Relaxed crystal structures

Pa2Sb (I4/mmm), relaxed in r2SCAN:
{"group": "I4/mmm", "cell": {"a": 4.454, "c": 16.136}, "sites": [["Pa", "4c", 0, 0.5, 0], ["Pa", "4e", 0, 0, 0.342], ["Sb", "4e", 0, 0, 0.1462]]}

LaPa3As (I4/mmm), relaxed in r2SCAN:
{"group": "I4/mmm", "cell": {"a": 4.324, "c": 27.287}, "sites": [["Pa", "2a", 0, 0, 0], ["Pa", "2b", 0, 0, 0.5], ["Pa", "8g", 0, 0.5, 0.0953], ["As", "4e", 0, 0, 0.1795], ["La", "4e", 0, 0, 0.2971]]}

ThPa3As (I4/mmm), relaxed in r2SCAN:
{"group": "I4/mmm", "cell": {"a": 4.284, "c": 27.08}, "sites": [["Pa", "2a", 0, 0, 0], ["Pa", "2b", 0, 0, 0.5], ["Pa", "8g", 0, 0.5, 0.0965], ["As", "4e", 0, 0, 0.182], ["Th", "4e", 0, 0, 0.2969]]}

LaPa4 (P4/nmm), relaxed in r2SCAN:
{"group": "P4/nmm", "origin": 2, "cell": {"a": 3.96, "c": 17.026}, "sites": [["La", "2c", 0.25, 0.25, 0.0727], ["Pa", "2c", 0.25, 0.25, 0.8206], ["Pa", "2c", 0.25, 0.25, 0.268], ["Pa", "2c", 0.25, 0.25, 0.6402], ["Pa", "2c", 0.25, 0.25, 0.4528]]}

LaThPa8 (P4/nmm), relaxed in r2SCAN:
{"group": "P4/nmm", "origin": 2, "cell": {"a": 3.947, "c": 34.23}, "sites": [["La", "2c", 0.25, 0.25, 0.0368], ["Th", "2c", 0.25, 0.25, 0.8962], ["Pa", "2c", 0.25, 0.25, 0.1544], ["Pa", "2c", 0.25, 0.25, 0.8003], ["Pa", "2c", 0.25, 0.25, 0.2454], ["Pa", "2c", 0.25, 0.25, 0.7083], ["Pa", "2c", 0.25, 0.25, 0.3381], ["Pa", "2c", 0.25, 0.25, 0.6156], ["Pa", "2c", 0.25, 0.25, 0.4304], ["Pa", "2c", 0.25, 0.25, 0.5232]]}

ThPa4 (P4/nmm), relaxed in r2SCAN:
{"group": "P4/nmm", "origin": 2, "cell": {"a": 3.96, "c": 33.294}, "sites": [["Th", "2c", 0.25, 0.25, 0.032], ["Th", "2c", 0.25, 0.25, 0.9066], ["Pa", "2c", 0.25, 0.25, 0.145], ["Pa", "2c", 0.25, 0.25, 0.8084], ["Pa", "2c", 0.25, 0.25, 0.2384], ["Pa", "2c", 0.25, 0.25, 0.714], ["Pa", "2c", 0.25, 0.25, 0.3336], ["Pa", "2c", 0.25, 0.25, 0.6189], ["Pa", "2c", 0.25, 0.25, 0.4286], ["Pa", "2c", 0.25, 0.25, 0.5238]]}

ThPa9 (P4/nmm), relaxed in r2SCAN:
{"group": "P4/nmm", "origin": 2, "cell": {"a": 3.951, "c": 32.277}, "sites": [["Th", "2c", 0.25, 0.25, 0.0314], ["Pa", "2c", 0.25, 0.25, 0.9158], ["Pa", "2c", 0.25, 0.25, 0.1331], ["Pa", "2c", 0.25, 0.25, 0.8185], ["Pa", "2c", 0.25, 0.25, 0.2304], ["Pa", "2c", 0.25, 0.25, 0.7207], ["Pa", "2c", 0.25, 0.25, 0.3285], ["Pa", "2c", 0.25, 0.25, 0.6226], ["Pa", "2c", 0.25, 0.25, 0.4265], ["Pa", "2c", 0.25, 0.25, 0.5246]]}

LiPa9 (C2/m), relaxed in r2SCAN:
{"group": "C2/m", "cell": {"a": 5.523, "b": 3.162, "c": 55.604, "beta": 90.32}, "sites": [["Li", "4i", 0.8405, 0, 0.0228], ["Pa", "4i", 0.2227, 0, 0.074], ["Pa", "4i", 0.7348, 0, 0.1237], ["Pa", "4i", 0.2354, 0, 0.1737], ["Pa", "4i", 0.738, 0, 0.224], ["Pa", "4i", 0.2385, 0, 0.2742], ["Pa", "4i", 0.7413, 0, 0.3243], ["Pa", "4i", 0.2439, 0, 0.3745], ["Pa", "4i", 0.7465, 0, 0.4247], ["Pa", "4i", 0.2488, 0, 0.4749]]}

NaPa9 (C2/m), relaxed in r2SCAN:
{"group": "C2/m", "cell": {"a": 5.557, "b": 3.171, "c": 57.037, "beta": 90.7}, "sites": [["Na", "4i", 0.8418, 0, 0.029], ["Pa", "4i", 0.2012, 0, 0.0863], ["Pa", "4i", 0.708, 0, 0.1347], ["Pa", "4i", 0.2131, 0, 0.1832], ["Pa", "4i", 0.7189, 0, 0.232], ["Pa", "4i", 0.2242, 0, 0.2807], ["Pa", "4i", 0.7298, 0, 0.3294], ["Pa", "4i", 0.2357, 0, 0.3781], ["Pa", "4i", 0.7415, 0, 0.4269], ["Pa", "4i", 0.2472, 0, 0.4756]]}

NaPa4 (P4/nmm), relaxed in r2SCAN:
{"group": "P4/nmm", "origin": 2, "cell": {"a": 3.859, "c": 18.357}, "sites": [["Na", "2c", 0.25, 0.25, 0.0651], ["Pa", "2c", 0.25, 0.25, 0.7939], ["Pa", "2c", 0.25, 0.25, 0.2766], ["Pa", "2c", 0.25, 0.25, 0.6276], ["Pa", "2c", 0.25, 0.25, 0.4535]]}

ThPa9 (P4/nmm), relaxed in PBEsol:
{"group": "P4/nmm", "origin": 2, "cell": {"a": 3.89, "c": 31.89}, "sites": [["Th", "2c", 0.25, 0.25, 0.0306], ["Pa", "2c", 0.25, 0.25, 0.9162], ["Pa", "2c", 0.25, 0.25, 0.1323], ["Pa", "2c", 0.25, 0.25, 0.819], ["Pa", "2c", 0.25, 0.25, 0.23], ["Pa", "2c", 0.25, 0.25, 0.7209], ["Pa", "2c", 0.25, 0.25, 0.3281], ["Pa", "2c", 0.25, 0.25, 0.6228], ["Pa", "2c", 0.25, 0.25, 0.4263], ["Pa", "2c", 0.25, 0.25, 0.5246]]}

Pa9Sc (P4/nmm), relaxed in PBEsol:
{"group": "P4/nmm", "origin": 2, "cell": {"a": 3.86, "c": 31.61}, "sites": [["Sc", "2c", 0.25, 0.25, 0.0271], ["Pa", "2c", 0.25, 0.25, 0.9191], ["Pa", "2c", 0.25, 0.25, 0.1267], ["Pa", "2c", 0.25, 0.25, 0.8219], ["Pa", "2c", 0.25, 0.25, 0.2259], ["Pa", "2c", 0.25, 0.25, 0.7232], ["Pa", "2c", 0.25, 0.25, 0.326], ["Pa", "2c", 0.25, 0.25, 0.6241], ["Pa", "2c", 0.25, 0.25, 0.4252], ["Pa", "2c", 0.25, 0.25, 0.5248]]}

LuPa9 (P4/nmm), relaxed in PBEsol:
{"group": "P4/nmm", "origin": 2, "cell": {"a": 3.87, "c": 31.885}, "sites": [["Lu", "2c", 0.25, 0.25, 0.0288], ["Pa", "2c", 0.25, 0.25, 0.9148], ["Pa", "2c", 0.25, 0.25, 0.1305], ["Pa", "2c", 0.25, 0.25, 0.8189], ["Pa", "2c", 0.25, 0.25, 0.2288], ["Pa", "2c", 0.25, 0.25, 0.721], ["Pa", "2c", 0.25, 0.25, 0.3277], ["Pa", "2c", 0.25, 0.25, 0.6229], ["Pa", "2c", 0.25, 0.25, 0.426], ["Pa", "2c", 0.25, 0.25, 0.5246]]}

Pa9Sc (P4/nmm), relaxed in r2SCAN:
{"group": "P4/nmm", "origin": 2, "cell": {"a": 3.917, "c": 32.025}, "sites": [["Sc", "2c", 0.25, 0.25, 0.0276], ["Pa", "2c", 0.25, 0.25, 0.9188], ["Pa", "2c", 0.25, 0.25, 0.1274], ["Pa", "2c", 0.25, 0.25, 0.8215], ["Pa", "2c", 0.25, 0.25, 0.2265], ["Pa", "2c", 0.25, 0.25, 0.723], ["Pa", "2c", 0.25, 0.25, 0.3263], ["Pa", "2c", 0.25, 0.25, 0.6239], ["Pa", "2c", 0.25, 0.25, 0.4254], ["Pa", "2c", 0.25, 0.25, 0.5248]]}

CePa4 (P4/nmm), relaxed in r2SCAN:
{"group": "P4/nmm", "origin": 2, "cell": {"a": 3.933, "c": 15.874}, "sites": [["Ce", "2c", 0.25, 0.25, 0.0496], ["Pa", "2c", 0.25, 0.25, 0.8491], ["Pa", "2c", 0.25, 0.25, 0.2501], ["Pa", "2c", 0.25, 0.25, 0.6495], ["Pa", "2c", 0.25, 0.25, 0.4504]]}

Ce3Pa17 (P4/mmm), relaxed in r2SCAN:
{"group": "P4/mmm", "cell": {"a": 3.934, "c": 31.666}, "sites": [["Ce", "1a", 0, 0, 0], ["Ce", "2h", 0.5, 0.5, 0.0498], ["Pa", "2g", 0, 0, 0.1002], ["Pa", "2h", 0.5, 0.5, 0.1502], ["Pa", "2g", 0, 0, 0.2002], ["Pa", "2h", 0.5, 0.5, 0.2501], ["Pa", "2g", 0, 0, 0.3], ["Pa", "2h", 0.5, 0.5, 0.35], ["Pa", "2g", 0, 0, 0.4], ["Pa", "2h", 0.5, 0.5, 0.45], ["Pa", "1b", 0, 0, 0.5]]}
